Relaxed structures: P4/ncc Sr3SiO5(110) on Pna21 CdP2(010)

1 cell of Sr3SiO5(110) on 2 of CdP2(010), with [1-10] along [100]; the film is strained by +1.6% and −4.1% in the plane and +1.8% along its normal. The learned potential PET-MAD placed the film on the substrate, for up to three pairs of terminations. DFT then relaxed up to 6 Å on each side of the interface, with the rest of the substrate held and the rest of the film rigid, and the same atoms of each slab alone.

The interface (28 Cd, 80 O, 56 P, 16 Si and 48 Sr atoms), relaxed in r2SCAN+rVV10:
228
Lattice="0 9.9192 0 -10.3401 0 0 0 0 53.76" pbc="T T F"
Cd -5.304 1.208 6.868
Cd -0.134 1.208 6.868
P -7.185 9.587 7.291
P -2.014 9.587 7.291
P -8.476 1.167 8.35
P -3.306 1.167 8.35
P -5.917 8.567 8.749
P -0.747 8.567 8.749
Cd -7.952 3.349 9.516
Cd -2.782 3.349 9.516
P -9.641 9.915 9.793
P -4.471 9.915 9.793
P -9.675 5.179 9.911
P -4.505 5.179 9.911
Cd -7.695 8.373 10.621
Cd -2.525 8.373 10.621
P -5.921 3.811 10.963
P -0.75 3.811 10.963
P -8.575 6.155 11.517
P -3.405 6.155 11.517
Cd -5.185 1.514 11.771
Cd -0.015 1.514 11.771
P -6.998 4.927 12.478
P -1.828 4.927 12.478
P -6.983 9.857 12.692
P -1.813 9.857 12.692
Cd -10.337 6.48 13.377
Cd -5.167 6.48 13.377
P -8.55 1.186 13.601
P -3.38 1.186 13.601
P -5.965 8.733 14.236
P -0.795 8.733 14.236
Cd -7.752 3.439 14.459
Cd -2.582 3.439 14.459
P -9.568 0.062 15.144
P -4.398 0.062 15.144
P -9.568 5.022 15.393
P -4.398 5.022 15.393
Cd -7.752 8.398 16.078
Cd -2.582 8.398 16.078
P -5.965 3.774 16.302
P -0.795 3.774 16.302
P -8.55 6.145 16.937
P -3.38 6.145 16.937
Cd -10.337 1.521 17.16
Cd -5.167 1.521 17.16
P -6.983 4.897 17.845
P -1.813 4.897 17.845
P -6.983 9.857 18.094
P -1.813 9.857 18.094
Cd -10.337 6.48 18.779
Cd -5.167 6.48 18.779
P -8.55 1.186 19.003
P -3.38 1.186 19.003
P -5.965 8.733 19.638
P -0.795 8.733 19.638
Cd -7.752 3.439 19.861
Cd -2.582 3.439 19.861
P -9.607 0.088 20.549
P -4.426 0.085 20.551
P -9.576 5.016 20.825
P -4.415 4.995 20.788
Cd -7.79 8.435 21.431
Cd -2.612 8.422 21.408
P -6.011 3.811 21.771
P -0.846 3.813 21.763
P -8.473 6.143 22.319
P -3.309 6.141 22.252
Cd -5.217 1.544 22.568
Cd -0.113 1.533 22.56
P -7.155 0.068 23.378
P -6.998 4.846 23.419
P -1.847 4.881 23.38
P -1.961 9.86 23.421
Cd -5.302 6.868 23.568
Cd -0.125 6.86 23.679
P -3.496 1.151 24.419
P -8.682 1.345 24.372
P -6.217 8.781 24.891
P -1.017 8.806 25.049
P -4.717 0.151 25.912
P -9.791 0.291 25.88
Sr -3.743 3.739 25.871
Cd -8.548 8.013 26.132
O -8.594 5.851 26.506
O -3.485 6.047 26.591
Cd -3.141 8.22 26.646
Sr -8.379 3.461 26.687
Sr -0.926 5.74 26.887
Sr -6.053 6.248 26.949
O -5.685 3.81 27.391
O -2.211 3.38 27.719
O -0.043 7.862 27.784
O -7.265 8.22 27.99
O -10.135 4.179 28.491
O -7.477 2.302 28.734
O -2.365 9.011 28.688
Sr -3.54 1.206 28.941
Si -1.068 3.221 28.912
Si -6.288 3.405 28.883
Sr -8.842 0.242 28.992
Si -1.07 8.088 29.02
Sr -3.636 5.165 29.148
O -5.132 7.105 29.083
O -0.519 1.73 29.229
Sr -8.839 6.378 29.164
Si -6.234 8.294 29.244
O -7.017 4.768 29.42
O -1.64 6.589 29.357
O -5.463 9.685 29.492
O -5.085 2.987 29.904
O -1.839 3.711 30.279
O -0.183 8.636 30.276
O -7.214 7.973 30.507
Sr -8.843 3.312 30.795
Sr -3.623 8.238 30.852
O -3.368 0.839 31.434
O -8.598 0.849 31.455
Sr -0.922 0.826 31.54
O -9.097 5.761 31.531
Sr -6.138 0.835 31.552
O -3.863 5.722 31.553
Sr -1.176 5.737 31.645
Sr -6.322 5.851 31.576
Sr -3.616 3.268 32.033
Sr -8.874 8.263 32.151
O -0.091 3.022 32.71
O -7.183 3.572 32.708
O -2.022 7.996 32.714
O -5.256 8.513 32.712
O -5.256 2.012 33.731
O -2.021 4.578 33.733
O -7.187 6.976 33.723
O -0.09 9.534 33.718
Sr -3.629 0.186 33.997
Sr -8.819 1.445 33.997
Si -6.224 3.296 33.992
Si -1.052 3.296 33.994
Sr -8.798 5.147 33.996
Sr -3.647 6.406 33.995
Si -6.223 8.256 33.998
Si -1.054 8.255 33.998
O -2.015 2.017 34.271
O -5.259 4.573 34.273
O -0.085 6.973 34.259
O -7.192 9.538 34.258
O -7.192 3.037 35.276
O -0.086 3.555 35.279
O -5.26 7.981 35.281
O -2.014 8.529 35.283
Sr -3.637 3.297 35.845
Sr -8.807 8.256 35.85
O -9.066 0.811 36.48
Sr -6.327 0.837 36.474
O -3.896 0.809 36.481
Sr -1.157 0.836 36.485
O -8.55 5.783 36.481
Sr -6.12 5.76 36.484
O -3.379 5.784 36.48
Sr -0.95 5.761 36.473
Sr -8.807 3.298 37.115
Sr -3.638 8.256 37.111
O -2.022 3.036 37.682
O -5.256 3.553 37.68
O -0.091 7.981 37.678
O -7.183 8.532 37.676
O -7.187 2.017 38.691
O -0.09 4.574 38.686
O -5.256 6.971 38.699
O -2.021 9.538 38.701
Sr -8.798 0.187 38.964
Sr -3.647 1.446 38.963
Si -6.223 3.296 38.966
Si -1.054 3.296 38.966
Sr -3.629 5.146 38.965
Sr -8.819 6.405 38.965
Si -6.224 8.255 38.96
Si -1.052 8.256 38.962
O -0.085 2.013 39.227
O -7.192 4.578 39.226
O -2.015 6.976 39.239
O -5.259 9.533 39.241
O -5.26 3.022 40.249
O -7.192 7.997 40.244
O -0.086 8.515 40.247
O -2.014 3.57 40.251
Sr -8.807 3.296 40.818
Sr -3.637 8.257 40.812
Sr -6.099 0.773 41.387
O -3.452 0.779 41.423
Sr -1.146 5.786 41.368
O -3.808 5.855 41.38
O -8.511 0.765 41.476
Sr -0.973 0.818 41.508
O -9.068 5.795 41.466
Sr -6.312 5.758 41.522
Sr -3.635 3.269 42.101
Sr -8.805 8.229 42.087
O -0.031 2.963 42.562
O -7.341 3.61 42.64
O -5.303 8.388 42.729
O -2.065 8.149 42.845
O -1.855 4.623 43.459
O -5.518 1.948 43.597
O -5.148 4.583 43.632
Si -1.064 3.256 43.8
Si -6.223 3.411 43.825
Sr -3.569 6.283 43.781
O -7.329 7.002 43.844
O -10.337 9.629 43.765
Sr -3.756 0.291 43.926
Sr -8.668 1.546 43.864
O -2.084 1.991 43.9
Sr -8.932 5.092 43.951
Si -6.163 8.116 44.094
Si -1.002 8.359 44.056
O -0.007 7.093 44.239
O -6.965 9.472 44.55
O -0.116 3.283 45.113
O -7.098 3.371 45.188
O -5.086 7.685 45.251
O -1.805 8.705 45.454
Sr -8.806 8.395 45.712
Sr -0.923 1.208 46.072
Sr -6.441 1.324 46.248
O -8.967 0.628 46.385
O -4.141 0.636 46.508
Sr -3.674 8.483 46.906

The strained slab of P4/ncc Sr3SiO5(110) alone (80 O, 16 Si and 48 Sr atoms), relaxed in r2SCAN+rVV10:
144
Lattice="0 9.9192 0 -10.3401 0 0 0 0 34.56" pbc="T T F"
Sr -3.606 3.511 6.845
O -3.115 5.584 7.219
O -8.688 5.565 7.326
Sr -0.834 6.289 7.543
Sr -6.4 6.14 7.724
Sr -8.85 3.43 8.08
O -5.458 3.762 8.286
O -2.201 2.765 8.511
O -7.174 8.235 8.646
O -0.153 8.337 8.587
O -0.316 4.534 9.245
O -7.27 2.139 9.482
Si -1.119 3.17 9.678
Si -6.28 3.407 9.673
Sr -3.52 5.246 9.815
Sr -8.672 0.126 9.853
O -10.291 2.054 9.905
O -7.296 4.676 9.945
Sr -8.971 6.518 9.933
O -5.21 6.944 9.875
Si -1.046 8.381 9.941
Sr -3.713 1.332 9.987
Si -6.224 8.218 9.961
O -2.117 9.559 10.129
O -1.766 6.921 10.151
O -5.426 9.583 10.292
O -5.225 3.219 10.895
O -1.979 3.43 11.04
O -10.283 8.555 11.146
O -7.259 7.945 11.204
Sr -3.642 8.226 11.65
Sr -8.815 3.268 11.681
Sr -0.968 0.786 12.246
Sr -6.314 5.794 12.237
O -8.557 0.839 12.295
O -9.098 5.728 12.288
O -3.818 5.744 12.321
Sr -6.122 0.79 12.424
O -3.487 0.903 12.373
Sr -1.193 5.76 12.391
Sr -3.652 3.316 12.909
Sr -8.815 8.257 13.001
O -0.094 3.021 13.511
O -7.186 3.572 13.509
O -2.025 7.995 13.515
O -5.26 8.512 13.513
O -5.26 2.011 14.532
O -2.025 4.578 14.534
O -7.191 6.976 14.524
O -0.094 9.533 14.519
Sr -3.633 0.186 14.797
Sr -8.823 1.445 14.798
Si -6.227 3.295 14.793
Si -1.056 3.296 14.794
Sr -8.802 5.146 14.796
Sr -3.651 6.405 14.796
Si -6.226 8.255 14.799
Si -1.057 8.255 14.799
O -2.019 2.016 15.072
O -5.263 4.573 15.074
O -0.088 6.972 15.06
O -7.195 9.537 15.059
O -7.195 3.037 16.077
O -0.089 3.554 16.08
O -5.264 7.981 16.082
O -2.017 8.529 16.084
Sr -3.64 3.297 16.645
Sr -8.811 8.255 16.651
O -9.069 0.81 17.281
Sr -6.331 0.837 17.274
O -3.9 0.808 17.282
Sr -1.161 0.835 17.286
O -8.554 5.783 17.281
Sr -6.123 5.76 17.285
O -3.383 5.783 17.281
Sr -0.953 5.761 17.274
Sr -8.811 3.297 17.916
Sr -3.642 8.256 17.912
O -2.025 3.036 18.483
O -5.26 3.552 18.481
O -0.094 7.981 18.479
O -7.186 8.531 18.477
O -7.191 2.016 19.491
O -0.094 4.574 19.487
O -5.26 6.971 19.5
O -2.025 9.537 19.502
Sr -8.802 0.187 19.764
Sr -3.651 1.446 19.764
Si -6.226 3.296 19.767
Si -1.057 3.295 19.767
Sr -3.633 5.146 19.765
Sr -8.823 6.404 19.766
Si -6.227 8.255 19.761
Si -1.056 8.255 19.762
O -0.088 2.013 20.028
O -7.195 4.578 20.026
O -2.019 6.976 20.04
O -5.263 9.532 20.042
O -5.264 3.021 21.05
O -7.195 7.996 21.045
O -0.089 8.514 21.048
O -2.017 3.569 21.052
Sr -8.811 3.296 21.619
Sr -3.64 8.256 21.613
Sr -6.103 0.773 22.188
O -3.456 0.778 22.224
Sr -1.15 5.786 22.169
O -3.812 5.854 22.18
O -8.515 0.764 22.276
Sr -0.977 0.817 22.309
O -9.072 5.794 22.267
Sr -6.315 5.758 22.323
Sr -3.639 3.268 22.902
Sr -8.809 8.228 22.888
O -0.035 2.963 23.363
O -7.345 3.61 23.441
O -5.307 8.388 23.53
O -2.069 8.149 23.646
O -1.858 4.622 24.26
O -5.522 1.947 24.398
O -5.152 4.582 24.433
Si -1.068 3.255 24.6
Si -6.227 3.41 24.626
Sr -3.573 6.282 24.582
O -7.333 7.002 24.645
O -0.001 9.629 24.565
Sr -3.76 0.291 24.726
Sr -8.671 1.545 24.665
O -2.088 1.99 24.701
Sr -8.935 5.092 24.752
Si -6.166 8.115 24.895
Si -1.006 8.359 24.857
O -0.011 7.092 25.04
O -6.969 9.472 25.351
O -0.12 3.282 25.914
O -7.102 3.371 25.989
O -5.09 7.684 26.052
O -1.808 8.704 26.255
Sr -8.81 8.394 26.513
Sr -0.927 1.207 26.873
Sr -6.444 1.323 27.048
O -8.97 0.628 27.185
O -4.144 0.635 27.309
Sr -3.677 8.482 27.707

The interface (28 Cd, 80 O, 56 P, 16 Si and 48 Sr atoms), relaxed in r2SCAN+rVV10:
228
Lattice="0 9.9192 0 -10.3401 0 0 0 0 53.76" pbc="T T F"
Cd -5.304 1.208 7.203
Cd -0.134 1.208 7.203
P -7.185 9.587 7.626
P -2.014 9.587 7.626
P -8.476 1.167 8.685
P -3.306 1.167 8.685
P -5.917 8.567 9.084
P -0.747 8.567 9.084
Cd -7.952 3.349 9.851
Cd -2.782 3.349 9.851
P -9.641 9.915 10.128
P -4.471 9.915 10.128
P -9.675 5.179 10.246
P -4.505 5.179 10.246
Cd -7.695 8.373 10.957
Cd -2.525 8.373 10.957
P -5.921 3.811 11.298
P -0.75 3.811 11.298
P -8.575 6.155 11.852
P -3.405 6.155 11.852
Cd -5.185 1.514 12.106
Cd -0.015 1.514 12.106
P -6.998 4.927 12.813
P -1.828 4.927 12.813
P -6.983 9.857 13.027
P -1.813 9.857 13.027
Cd -10.337 6.48 13.712
Cd -5.167 6.48 13.712
P -8.55 1.186 13.936
P -3.38 1.186 13.936
P -5.965 8.733 14.571
P -0.795 8.733 14.571
Cd -7.752 3.439 14.794
Cd -2.582 3.439 14.794
P -9.568 0.062 15.479
P -4.398 0.062 15.479
P -9.568 5.022 15.728
P -4.398 5.022 15.728
Cd -7.752 8.398 16.413
Cd -2.582 8.398 16.413
P -5.965 3.774 16.637
P -0.795 3.774 16.637
P -8.55 6.145 17.272
P -3.38 6.145 17.272
Cd -10.337 1.521 17.495
Cd -5.167 1.521 17.495
P -6.983 4.897 18.18
P -1.813 4.897 18.18
P -6.983 9.857 18.43
P -1.813 9.857 18.43
Cd -10.337 6.48 19.114
Cd -5.167 6.48 19.114
P -8.55 1.186 19.338
P -3.38 1.186 19.338
P -5.965 8.733 19.973
P -0.795 8.733 19.973
Cd -7.752 3.439 20.197
Cd -2.582 3.439 20.197
P -4.367 0.043 20.892
P -9.565 0.058 20.89
P -9.555 5.037 21.104
P -4.35 5.096 21.162
Cd -7.775 8.365 21.769
P -5.894 3.733 21.94
Cd -2.587 8.369 21.882
P -0.736 3.7 21.978
P -8.485 6.089 22.688
Cd -4.916 1.611 22.919
P -3.356 6.064 22.857
Cd -10.076 1.585 22.986
P -7.092 4.608 23.5
P -6.893 0.076 23.57
P -1.894 4.591 23.579
P -1.703 0.088 23.771
Cd -0.042 6.111 24.415
P -5.604 8.528 24.532
Cd -5.142 5.725 24.785
P -8.28 1.243 24.872
P -3.23 1.283 24.905
P -0.556 8.638 25.011
P -4.41 9.706 25.994
P -9.359 9.802 26.192
Sr -7.927 4.323 26.407
Cd -7.198 8.442 26.45
O -10.191 5.155 26.458
O -5.365 4.586 26.631
Cd -2.543 8.189 26.555
Sr -2.044 4.137 26.689
Sr -5.253 2.352 27.328
Sr -9.985 7.124 27.656
O -2.829 6.352 27.818
O -7.931 2.584 27.994
O -1.069 2.425 28.19
O -6.221 7.665 28.238
O -8.164 5.909 28.695
O -1.444 8.355 28.81
O -3.467 3.333 28.888
Sr -4.957 5.378 29.026
Si -2.179 6.948 29.21
Sr -10.214 0.384 29.254
Si -2.214 2.371 29.346
Si -7.387 7.221 29.3
O -6.211 1.068 29.4
Sr -9.794 4.038 29.435
Sr -4.625 9.186 29.386
Si -7.317 2.263 29.45
O -8.522 8.381 29.528
O -2.834 0.91 29.71
O -1.016 5.923 29.694
O -6.494 3.586 29.928
O -3.319 7.178 30.338
O -8.531 1.895 30.479
O -1.406 2.835 30.698
O -6.596 6.897 30.679
Sr -4.705 2.345 31.188
Sr -9.909 7.211 31.29
Sr -7.467 9.726 31.722
O -4.952 9.616 31.813
O -10.263 9.703 31.775
O -9.615 4.73 31.852
O -4.511 4.745 31.908
Sr -2.101 4.824 31.885
Sr -7.179 4.754 31.965
Sr -2.337 9.748 31.955
Sr -9.983 2.278 32.445
Sr -4.793 7.172 32.388
O -3.154 2.007 33.059
O -6.388 2.524 33.061
O -1.227 6.947 33.055
O -8.319 7.498 33.057
O -8.32 0.986 34.065
O -1.223 3.543 34.069
O -6.389 5.941 34.08
O -3.154 8.508 34.078
Sr -4.781 0.414 34.343
Si -7.357 2.264 34.345
Si -2.188 2.264 34.345
Sr -4.763 4.114 34.342
Sr -9.952 5.373 34.342
Si -7.358 7.223 34.34
Si -2.187 7.224 34.339
Sr -9.931 9.075 34.344
O -1.219 0.982 34.605
O -8.325 3.547 34.606
O -3.151 5.947 34.62
O -6.395 8.503 34.618
O -6.396 1.99 35.63
O -3.15 2.538 35.628
O -8.324 6.965 35.626
O -1.218 7.483 35.623
Sr -9.943 2.264 36.197
Sr -4.774 7.222 36.191
O -10.2 4.737 36.828
O -5.031 4.736 36.827
Sr -7.461 4.758 36.82
Sr -2.29 4.76 36.831
O -9.685 9.709 36.827
Sr -7.253 9.684 36.832
O -4.514 9.711 36.828
Sr -2.083 9.682 36.821
Sr -4.772 2.264 37.458
Sr -9.943 7.222 37.462
O -1.227 1.988 38.022
O -8.319 2.539 38.025
O -3.154 6.967 38.027
O -6.388 7.483 38.029
O -6.389 0.982 39.048
O -3.154 3.549 39.046
O -8.32 5.945 39.033
O -1.223 8.503 39.037
Sr -9.952 0.413 39.31
Si -7.358 2.264 39.308
Si -2.187 2.265 39.307
Sr -9.931 4.115 39.312
Sr -4.781 5.374 39.311
Si -7.357 7.224 39.313
Si -2.188 7.224 39.313
Sr -4.763 9.074 39.31
O -3.151 0.987 39.588
O -6.395 3.543 39.586
O -1.219 5.941 39.572
O -8.325 8.507 39.574
O -8.324 2.005 40.594
O -1.218 2.523 40.591
O -6.396 6.95 40.598
O -3.15 7.498 40.596
Sr -4.774 2.263 41.159
Sr -9.943 7.223 41.165
O -10.146 9.619 41.744
O -4.977 9.786 41.742
Sr -7.243 4.747 41.767
O -4.52 4.74 41.806
Sr -2.071 4.727 41.756
O -9.693 4.751 41.805
Sr -7.423 9.643 41.8
Sr -2.254 9.768 41.807
Sr -9.888 2.244 42.426
Sr -4.717 7.237 42.427
O -6.498 2.698 43.025
O -1.34 6.787 43.017
O -3.338 2.163 43.147
O -8.516 7.321 43.159
O -8.144 0.816 43.951
O -1.316 3.664 44.022
O -6.484 5.823 44.019
O -6.232 8.411 44.047
O -2.977 8.676 43.956
O -1.058 1.078 44.058
Si -2.144 2.276 44.24
Sr -4.741 4.077 44.19
Sr -9.919 5.409 44.19
Si -7.313 7.21 44.241
Sr -4.817 0.418 44.301
Si -7.428 2.257 44.301
Si -2.259 7.232 44.298
Sr -9.978 9.073 44.314
O -8.65 3.315 44.559
O -3.481 6.175 44.563
O -6.443 2.02 45.561
O -1.268 7.468 45.554
O -2.693 2.106 45.755
O -7.845 7.378 45.763
Sr -10.281 2.392 46.121
Sr -5.118 7.09 46.122
Sr -2.257 9.62 46.416
Sr -7.405 9.785 46.426
O -9.807 0.294 46.594
O -4.655 9.194 46.592

The strained slab of P4/ncc Sr3SiO5(110) alone (80 O, 16 Si and 48 Sr atoms), relaxed in r2SCAN+rVV10:
144
Lattice="0 9.9192 0 -10.3401 0 0 0 0 33.6" pbc="T T F"
O -4.844 4.223 7.028
O -10.008 5.244 7.03
Sr -7.261 4.632 7.203
Sr -2.084 4.835 7.208
Sr -4.37 2.116 7.508
Sr -9.535 7.354 7.506
O -1.661 2.435 7.87
O -6.836 7.032 7.869
O -8.258 2.474 8.042
O -3.093 6.993 8.046
O -6.019 1.217 9.039
O -0.848 8.247 9.032
Si -7.261 2.255 9.298
Sr -9.866 4.103 9.314
Sr -4.701 5.363 9.308
Si -2.09 7.212 9.299
Si -2.202 2.249 9.389
Si -7.373 7.219 9.39
Sr -9.957 0.437 9.456
Sr -4.78 9.03 9.455
O -3.01 0.847 9.596
O -3.303 3.43 9.588
O -6.571 3.713 9.641
O -1.4 5.753 9.639
O -8.47 6.037 9.593
O -8.183 8.621 9.595
O -1.007 2.376 10.483
O -6.173 7.095 10.479
O -8.169 1.808 10.589
O -2.991 7.664 10.592
Sr -4.829 2.276 11.201
Sr -10 7.192 11.2
Sr -2.086 4.627 11.807
Sr -7.256 4.831 11.813
O -10.171 9.701 11.811
O -4.998 9.682 11.813
O -9.726 4.659 11.873
O -4.556 4.811 11.872
Sr -7.462 9.668 11.875
Sr -2.293 9.728 11.885
Sr -9.869 2.271 12.457
Sr -4.696 7.197 12.452
O -3.152 1.996 13.034
O -6.386 2.513 13.036
O -1.225 6.936 13.029
O -8.317 7.487 13.032
O -8.318 0.975 14.039
O -1.221 3.532 14.044
O -6.387 5.93 14.055
O -3.151 8.497 14.052
Sr -4.779 0.403 14.318
Si -7.354 2.253 14.319
Si -2.185 2.253 14.319
Sr -4.761 4.103 14.317
Sr -9.95 5.362 14.317
Si -7.356 7.212 14.315
Si -2.184 7.213 14.314
Sr -9.929 9.063 14.319
O -1.216 0.971 14.579
O -8.323 3.536 14.581
O -3.149 5.936 14.594
O -6.393 8.492 14.593
O -6.394 1.979 15.604
O -3.148 2.527 15.602
O -8.322 6.954 15.6
O -1.216 7.471 15.598
Sr -9.941 2.253 16.171
Sr -4.771 7.211 16.166
O -10.198 4.725 16.802
Sr -7.458 4.747 16.794
O -5.029 4.725 16.802
Sr -2.288 4.749 16.806
O -9.682 9.698 16.801
Sr -7.251 9.673 16.806
O -4.511 9.7 16.802
Sr -2.081 9.671 16.795
Sr -4.77 2.252 17.432
Sr -9.941 7.211 17.437
O -1.225 1.976 17.997
O -8.317 2.528 18
O -3.152 6.956 18.001
O -6.386 7.472 18.003
O -6.387 0.971 19.022
O -3.151 3.537 19.02
O -8.318 5.934 19.007
O -1.221 8.492 19.012
Sr -9.95 0.402 19.285
Si -7.356 2.253 19.283
Si -2.184 2.254 19.282
Sr -9.929 4.104 19.286
Sr -4.779 5.363 19.286
Si -7.354 7.213 19.287
Si -2.185 7.213 19.287
Sr -4.761 9.062 19.285
O -1.216 5.93 19.547
O -8.323 8.495 19.549
O -3.149 0.976 19.562
O -6.393 3.532 19.561
O -8.322 1.994 20.568
O -1.216 2.512 20.566
O -6.394 6.939 20.572
O -3.148 7.487 20.57
Sr -4.771 2.252 21.134
Sr -9.941 7.212 21.139
Sr -7.241 4.736 21.741
Sr -2.069 4.716 21.731
O -10.144 9.608 21.719
O -4.974 9.775 21.717
O -9.691 4.74 21.779
O -4.518 4.729 21.781
Sr -7.421 9.632 21.775
Sr -2.251 9.757 21.781
Sr -9.886 2.233 22.4
Sr -4.715 7.226 22.401
O -6.496 2.687 22.999
O -1.338 6.776 22.992
O -3.336 2.152 23.121
O -8.514 7.31 23.133
O -8.142 0.805 23.925
O -2.975 8.665 23.931
O -1.055 1.067 24.032
O -1.313 3.653 23.996
O -6.481 5.812 23.994
O -6.23 8.4 24.021
Si -2.141 2.265 24.215
Sr -4.738 4.066 24.164
Sr -9.917 5.398 24.164
Si -7.311 7.199 24.216
Sr -4.814 0.407 24.275
Si -7.425 2.246 24.275
Si -2.257 7.221 24.273
Sr -9.975 9.062 24.289
O -8.647 3.304 24.534
O -3.479 6.164 24.538
O -6.44 2.009 25.535
O -1.266 7.457 25.529
O -2.691 2.095 25.73
O -7.843 7.366 25.738
Sr -10.279 2.381 26.096
Sr -5.116 7.079 26.097
Sr -2.255 9.609 26.39
Sr -7.403 9.774 26.401
O -9.805 0.283 26.568
O -4.653 9.183 26.566
